Relaxed structures from a DFT study of atomic O adsorbed on Rh(111) precovered with 6.0 O per nm²

They can include metastable forms and reference structures, such as a clean host or a free molecule. Learned potentials proposed many of the starting structures, and made any amorphous part.

A slab (O7Rh64), relaxed in rev-vdW-DF2 with the first 32 atoms held:
71
Lattice="10.7803 0 0 -5.3901 9.336 0 0 0 20" pbc="T T F"
Rh 0 1.556 6
Rh 2.695 1.556 6
Rh 5.39 1.556 6
Rh 8.085 1.556 6
Rh -1.347 3.89 6
Rh 1.347 3.89 6
Rh 4.043 3.89 6
Rh 6.738 3.89 6
Rh -2.695 6.224 6
Rh 0 6.224 6
Rh 2.695 6.224 6
Rh 5.39 6.224 6
Rh -4.043 8.558 6
Rh -1.348 8.558 6
Rh 1.348 8.558 6
Rh 4.043 8.558 6
Rh 1.347 0.778 8.2
Rh 4.043 0.778 8.2
Rh 6.738 0.778 8.2
Rh 9.433 0.778 8.2
Rh 0 3.112 8.2
Rh 2.695 3.112 8.2
Rh 5.39 3.112 8.2
Rh 8.085 3.112 8.2
Rh -1.347 5.446 8.2
Rh 1.347 5.446 8.2
Rh 4.043 5.446 8.2
Rh 6.738 5.446 8.2
Rh -2.695 7.78 8.2
Rh 0 7.78 8.2
Rh 2.695 7.78 8.2
Rh 5.39 7.78 8.2
Rh 5.393 0.006 10.346
Rh 9.434 2.328 10.331
Rh -2.687 4.664 10.35
Rh 2.688 4.666 10.334
Rh 5.393 4.665 10.331
Rh 5.385 9.335 10.331
Rh 8.086 0.001 10.401
Rh 1.333 2.32 10.414
Rh 6.738 2.333 10.397
Rh 4.038 2.35 10.363
Rh -0.007 4.669 10.378
Rh -1.341 7.009 10.407
Rh 1.354 7.003 10.373
Rh 4.04 6.994 10.411
Rh 6.729 7.004 10.389
Rh -2.694 9.328 10.377
Rh 8.009 1.538 12.605
Rh 2.705 1.618 12.568
Rh 5.393 1.635 12.607
Rh -1.348 3.872 12.555
Rh 1.347 3.853 12.566
Rh 4.041 3.9 12.6
Rh 6.745 3.876 12.579
Rh -2.697 6.217 12.585
Rh -4.073 8.574 12.571
Rh 1.372 8.578 12.607
Rh 4.006 8.558 12.592
Rh 0.039 1.579 12.73
Rh -0.074 6.204 12.673
Rh 2.704 6.239 12.699
Rh 5.412 6.212 12.671
Rh -1.402 8.567 12.684
O 4.029 0.9 13.848
O 9.299 2.377 13.83
O 1.298 5.34 13.84
O 0.056 7.836 13.849
O 4.05 5.377 13.873
O 6.836 5.39 13.863
O 5.36 9.227 13.856

A slab (O7Rh64), relaxed in rev-vdW-DF2 with the first 32 atoms held:
71
Lattice="10.7803 0 0 -5.3901 9.336 0 0 0 20" pbc="T T F"
Rh 0 1.556 6
Rh 2.695 1.556 6
Rh 5.39 1.556 6
Rh 8.085 1.556 6
Rh -1.347 3.89 6
Rh 1.347 3.89 6
Rh 4.043 3.89 6
Rh 6.738 3.89 6
Rh -2.695 6.224 6
Rh 0 6.224 6
Rh 2.695 6.224 6
Rh 5.39 6.224 6
Rh -4.043 8.558 6
Rh -1.348 8.558 6
Rh 1.348 8.558 6
Rh 4.043 8.558 6
Rh 1.347 0.778 8.2
Rh 4.043 0.778 8.2
Rh 6.738 0.778 8.2
Rh 9.433 0.778 8.2
Rh 0 3.112 8.2
Rh 2.695 3.112 8.2
Rh 5.39 3.112 8.2
Rh 8.085 3.112 8.2
Rh -1.347 5.446 8.2
Rh 1.347 5.446 8.2
Rh 4.043 5.446 8.2
Rh 6.738 5.446 8.2
Rh -2.695 7.78 8.2
Rh 0 7.78 8.2
Rh 2.695 7.78 8.2
Rh 5.39 7.78 8.2
Rh 5.388 0.004 10.344
Rh 4.043 2.334 10.343
Rh 9.429 2.335 10.33
Rh 2.693 4.668 10.335
Rh 8.085 4.66 10.332
Rh 1.343 7.006 10.333
Rh 0.002 0.006 10.36
Rh 1.349 2.337 10.405
Rh 6.739 2.33 10.403
Rh -0.011 4.659 10.424
Rh 5.388 4.665 10.393
Rh -4.036 6.995 10.359
Rh -1.345 6.996 10.409
Rh 4.031 6.994 10.357
Rh -2.696 9.335 10.411
Rh 2.696 9.329 10.393
Rh 8.036 1.489 12.592
Rh -0.036 1.568 12.566
Rh 5.401 1.572 12.603
Rh 4.075 3.921 12.606
Rh 6.66 3.874 12.598
Rh -2.701 6.196 12.569
Rh 2.683 6.222 12.587
Rh 5.335 6.214 12.582
Rh -4.094 8.528 12.604
Rh 4.006 8.511 12.581
Rh 1.376 8.579 12.603
Rh 2.632 1.512 12.678
Rh -1.385 3.869 12.715
Rh 1.331 3.888 12.661
Rh -0.011 6.208 12.659
Rh -1.417 8.528 12.679
O 4.092 0.808 13.845
O 2.758 3.137 13.831
O 7.923 4.716 13.849
O 0.049 7.819 13.833
O 9.384 2.177 13.85
O 1.397 5.478 13.858
O 5.346 7.755 13.859

A slab (O7Rh64), relaxed in rev-vdW-DF2 with the first 32 atoms held:
71
Lattice="10.7803 0 0 -5.3901 9.336 0 0 0 20" pbc="T T F"
Rh 0 1.556 6
Rh 2.695 1.556 6
Rh 5.39 1.556 6
Rh 8.085 1.556 6
Rh -1.347 3.89 6
Rh 1.347 3.89 6
Rh 4.043 3.89 6
Rh 6.738 3.89 6
Rh -2.695 6.224 6
Rh 0 6.224 6
Rh 2.695 6.224 6
Rh 5.39 6.224 6
Rh -4.043 8.558 6
Rh -1.348 8.558 6
Rh 1.348 8.558 6
Rh 4.043 8.558 6
Rh 1.347 0.778 8.2
Rh 4.043 0.778 8.2
Rh 6.738 0.778 8.2
Rh 9.433 0.778 8.2
Rh 0 3.112 8.2
Rh 2.695 3.112 8.2
Rh 5.39 3.112 8.2
Rh 8.085 3.112 8.2
Rh -1.347 5.446 8.2
Rh 1.347 5.446 8.2
Rh 4.043 5.446 8.2
Rh 6.738 5.446 8.2
Rh -2.695 7.78 8.2
Rh 0 7.78 8.2
Rh 2.695 7.78 8.2
Rh 5.39 7.78 8.2
Rh 2.692 0 10.344
Rh 1.346 2.333 10.344
Rh 6.729 2.336 10.329
Rh -0.007 4.664 10.338
Rh 5.384 4.664 10.331
Rh -1.357 7 10.336
Rh 0.005 -0.001 10.386
Rh 8.08 0.007 10.35
Rh -1.341 2.339 10.372
Rh 4.038 2.328 10.424
Rh 2.68 4.663 10.419
Rh 8.077 4.659 10.407
Rh -4.035 6.998 10.373
Rh 1.329 6.988 10.356
Rh 4.041 6.998 10.351
Rh -0.008 9.318 10.42
Rh -0.059 1.507 12.589
Rh 5.433 1.537 12.589
Rh 8.11 1.592 12.582
Rh -1.347 3.87 12.577
Rh 4.049 3.935 12.597
Rh -2.712 6.225 12.573
Rh 5.427 6.239 12.58
Rh 2.701 6.269 12.581
Rh -4.111 8.521 12.589
Rh 1.388 8.544 12.576
Rh 4.047 8.57 12.603
Rh 2.75 1.596 12.681
Rh 1.42 3.929 12.682
Rh 6.772 3.917 12.743
Rh 0.012 6.238 12.66
Rh -1.287 8.607 12.68
O 1.25 2.285 13.805
O -0.05 4.628 13.825
O -1.416 6.988 13.822
O -2.795 9.292 13.803
O 6.763 2.231 13.87
O 5.309 4.758 13.872
O 2.72 7.798 13.872
